Relaxed surfaces of MnFe2Ge3 (Cmmm)

Miller indices refer to the conventional cell with roughly a = 5.0 Å, b = 8.7 Å, c = 4.1 Å. A slab's termination, or an adsorbate's site, needn't be the most stable one. Unless it was free, the lattice is the bulk crystal's, which may come from another functional.

A (001) slab (8 Fe, 12 Ge and 4 Mn atoms, net moment 1.9 μB), relaxed in RPBE with the first 12 atoms held:
24
Lattice="5.0031 0 0 2.5015 4.3857 0 0 0 28.6918" pbc="T T F"
Ge 5.003 1.472 5.836
Ge 2.502 2.914 5.836
Mn 0 0 7.945
Ge 2.502 0 7.89
Fe 1.251 2.193 7.965
Fe 3.752 2.193 7.965
Ge 5.003 1.459 10.008
Ge 2.502 2.927 10.008
Mn 0 0 12.066
Ge 2.502 0 12.066
Fe 1.251 2.193 12.066
Fe 3.752 2.193 12.066
Ge 5.003 1.453 14.125
Ge 2.502 2.933 14.125
Mn 0 0 16.204
Ge 2.502 0 16.202
Fe 1.251 2.193 16.173
Fe 3.752 2.193 16.173
Ge 5.003 1.467 18.242
Ge 2.502 2.919 18.242
Fe 1.251 2.193 20.219
Fe 3.752 2.193 20.219
Mn 0 0 20.409
Ge 2.502 0 20.644

A (001) slab with H added as an adsorbate (24 Fe, 36 Ge, 1 H and 12 Mn atoms, net moment 4.9 μB), relaxed in RPBE with the first 36 atoms held:
73
Lattice="7.5046 4.3857 0 -7.5046 4.3857 0 0 0 28.6918" pbc="T T F"
Ge 0 1.472 5.836
Ge -2.502 2.914 5.836
Ge 2.502 2.914 5.836
Ge -2.502 5.857 5.836
Ge 2.502 5.857 5.836
Ge 0 7.3 5.836
Mn 0 0 7.945
Ge -5.003 4.386 7.89
Mn -2.502 4.386 7.945
Ge 0 4.386 7.89
Mn 2.502 4.386 7.945
Ge 5.003 4.386 7.89
Fe -3.752 2.193 7.965
Fe -1.251 2.193 7.965
Fe 1.251 2.193 7.965
Fe 3.752 2.193 7.965
Fe -1.251 6.579 7.965
Fe 1.251 6.579 7.965
Ge 0 1.459 10.008
Ge -2.502 2.927 10.008
Ge 2.502 2.927 10.008
Ge -2.502 5.845 10.008
Ge 2.502 5.845 10.008
Ge 0 7.312 10.008
Mn 0 0 12.066
Fe -3.752 2.193 12.066
Fe -1.251 2.193 12.066
Fe 1.251 2.193 12.066
Fe 3.752 2.193 12.066
Ge -5.003 4.386 12.066
Mn -2.502 4.386 12.066
Ge 0 4.386 12.066
Mn 2.502 4.386 12.066
Ge 5.003 4.386 12.066
Fe -1.251 6.579 12.066
Fe 1.251 6.579 12.066
Ge 0 1.454 14.124
Ge -2.499 2.932 14.128
Ge 2.499 2.932 14.128
Ge -2.502 5.838 14.126
Ge 2.502 5.838 14.126
Ge 0 7.319 14.126
Mn 0 0.001 16.199
Fe -1.249 2.191 16.175
Fe 1.249 2.191 16.175
Ge -5.002 4.384 16.196
Mn -2.5 4.385 16.208
Ge 0 4.387 16.197
Mn 2.5 4.385 16.208
Ge 5.002 4.384 16.196
Fe -3.755 6.574 16.177
Fe -1.252 6.581 16.176
Fe 1.252 6.581 16.176
Fe 3.755 6.575 16.177
Ge 0 1.471 18.248
Ge -2.485 2.909 18.248
Ge 2.485 2.909 18.247
Ge -2.503 5.855 18.243
Ge 2.503 5.855 18.243
Ge 0 7.322 18.245
Fe -3.744 2.195 20.216
Fe 3.744 2.195 20.216
Fe -1.252 6.587 20.212
Fe 1.252 6.587 20.212
Fe -1.252 2.193 20.264
Fe 1.252 2.193 20.264
Mn -2.5 4.386 20.378
Mn 2.5 4.386 20.378
Mn 0 8.761 20.395
Ge -4.992 4.369 20.619
Ge 0 4.426 20.615
Ge 4.992 4.369 20.619
H 0 1.554 21.313

A (001) slab with S added as an adsorbate (24 Fe, 36 Ge, 12 Mn and 1 S atoms, net moment 3.3 μB), relaxed in RPBE with the first 36 atoms held:
73
Lattice="7.5046 4.3857 0 -7.5046 4.3857 0 0 0 28.6918" pbc="T T F"
Ge 0 1.472 5.836
Ge -2.502 2.914 5.836
Ge 2.502 2.914 5.836
Ge -2.502 5.857 5.836
Ge 2.502 5.857 5.836
Ge 0 7.3 5.836
Mn 0 0 7.945
Ge -5.003 4.386 7.89
Mn -2.502 4.386 7.945
Ge 0 4.386 7.89
Mn 2.502 4.386 7.945
Ge 5.003 4.386 7.89
Fe -3.752 2.193 7.965
Fe -1.251 2.193 7.965
Fe 1.251 2.193 7.965
Fe 3.752 2.193 7.965
Fe -1.251 6.579 7.965
Fe 1.251 6.579 7.965
Ge 0 1.459 10.008
Ge -2.502 2.927 10.008
Ge 2.502 2.927 10.008
Ge -2.502 5.845 10.008
Ge 2.502 5.845 10.008
Ge 0 7.312 10.008
Mn 0 0 12.066
Fe -3.752 2.193 12.066
Fe -1.251 2.193 12.066
Fe 1.251 2.193 12.066
Fe 3.752 2.193 12.066
Ge -5.003 4.386 12.066
Mn -2.502 4.386 12.066
Ge 0 4.386 12.066
Mn 2.502 4.386 12.066
Ge 5.003 4.386 12.066
Fe -1.251 6.579 12.066
Fe 1.251 6.579 12.066
Ge -0.003 1.455 14.128
Ge -2.502 2.934 14.125
Ge 2.501 2.931 14.124
Ge -2.502 5.832 14.126
Ge 2.504 5.841 14.128
Ge 0.001 7.317 14.124
Fe -3.743 2.188 16.172
Fe -1.26 2.188 16.172
Fe 1.249 2.193 16.179
Ge -5.002 4.38 16.199
Mn -2.502 4.378 16.2
Ge -0.002 4.38 16.199
Mn 2.502 4.382 16.209
Ge 5.003 4.377 16.194
Fe -3.756 6.57 16.177
Fe -1.247 6.57 16.177
Fe 1.253 6.579 16.179
Mn -0.001 8.768 16.209
Ge -0.027 1.473 18.247
Ge 2.503 2.923 18.243
Ge -2.502 5.815 18.247
Ge 2.528 5.858 18.247
Ge -0.001 7.309 18.243
Ge -2.502 2.903 18.292
Fe 1.238 2.204 20.202
Fe -3.752 6.564 20.203
Fe -1.251 6.564 20.203
Fe 1.264 6.59 20.202
Fe -1.219 2.204 20.287
Fe 3.72 6.59 20.287
Mn -0.005 0.003 20.394
Mn -2.502 4.397 20.383
Mn 2.507 4.389 20.394
Ge 5.003 4.332 20.551
Ge -5.023 4.431 20.556
Ge 0.02 4.431 20.556
S -2.502 2.838 22

A (001) slab (24 Fe, 36 Ge and 12 Mn atoms, net moment 5.6 μB), relaxed in RPBE with the first 36 atoms held:
72
Lattice="7.5046 4.3857 0 -7.5046 4.3857 0 0 0 28.6918" pbc="T T F"
Ge 0 1.472 5.836
Ge -2.502 2.914 5.836
Ge 2.502 2.914 5.836
Ge -2.502 5.857 5.836
Ge 2.502 5.857 5.836
Ge 0 7.3 5.836
Mn 0 0 7.945
Ge -5.003 4.386 7.89
Mn -2.502 4.386 7.945
Ge 0 4.386 7.89
Mn 2.502 4.386 7.945
Ge 5.003 4.386 7.89
Fe -3.752 2.193 7.965
Fe -1.251 2.193 7.965
Fe 1.251 2.193 7.965
Fe 3.752 2.193 7.965
Fe -1.251 6.579 7.965
Fe 1.251 6.579 7.965
Ge 0 1.459 10.008
Ge -2.502 2.927 10.008
Ge 2.502 2.927 10.008
Ge -2.502 5.845 10.008
Ge 2.502 5.845 10.008
Ge 0 7.312 10.008
Mn 0 0 12.066
Fe -3.752 2.193 12.066
Fe -1.251 2.193 12.066
Fe 1.251 2.193 12.066
Fe 3.752 2.193 12.066
Ge -5.003 4.386 12.066
Mn -2.502 4.386 12.066
Ge 0 4.386 12.066
Mn 2.502 4.386 12.066
Ge 5.003 4.386 12.066
Fe -1.251 6.579 12.066
Fe 1.251 6.579 12.066
Ge 0 1.452 14.127
Ge -2.502 2.934 14.127
Ge 2.501 2.933 14.126
Ge -2.502 5.838 14.126
Ge 2.502 5.838 14.127
Ge 0 7.319 14.126
Mn 0 0 16.207
Fe -3.752 2.193 16.175
Fe -1.251 2.193 16.175
Fe 1.251 2.192 16.175
Fe 3.752 2.192 16.174
Ge -5.003 4.385 16.198
Mn -2.502 4.385 16.207
Ge 0 4.385 16.198
Mn 2.501 4.385 16.207
Ge 5.003 4.385 16.197
Fe -1.251 6.578 16.174
Fe 1.25 6.577 16.175
Ge -0.001 1.469 18.245
Ge -2.502 2.913 18.244
Ge 2.501 2.915 18.244
Ge -2.502 5.859 18.242
Ge 2.502 5.854 18.245
Ge 0 7.301 18.244
Fe -3.751 2.192 20.223
Fe -1.252 2.192 20.223
Fe 1.252 2.193 20.221
Fe -3.752 6.578 20.222
Fe -1.251 6.578 20.222
Fe 1.249 6.579 20.221
Mn 0.001 0 20.405
Mn -2.502 4.383 20.398
Mn 2.501 4.386 20.405
Ge -5.002 4.383 20.645
Ge -0.001 4.383 20.645
Ge 5.003 4.388 20.646
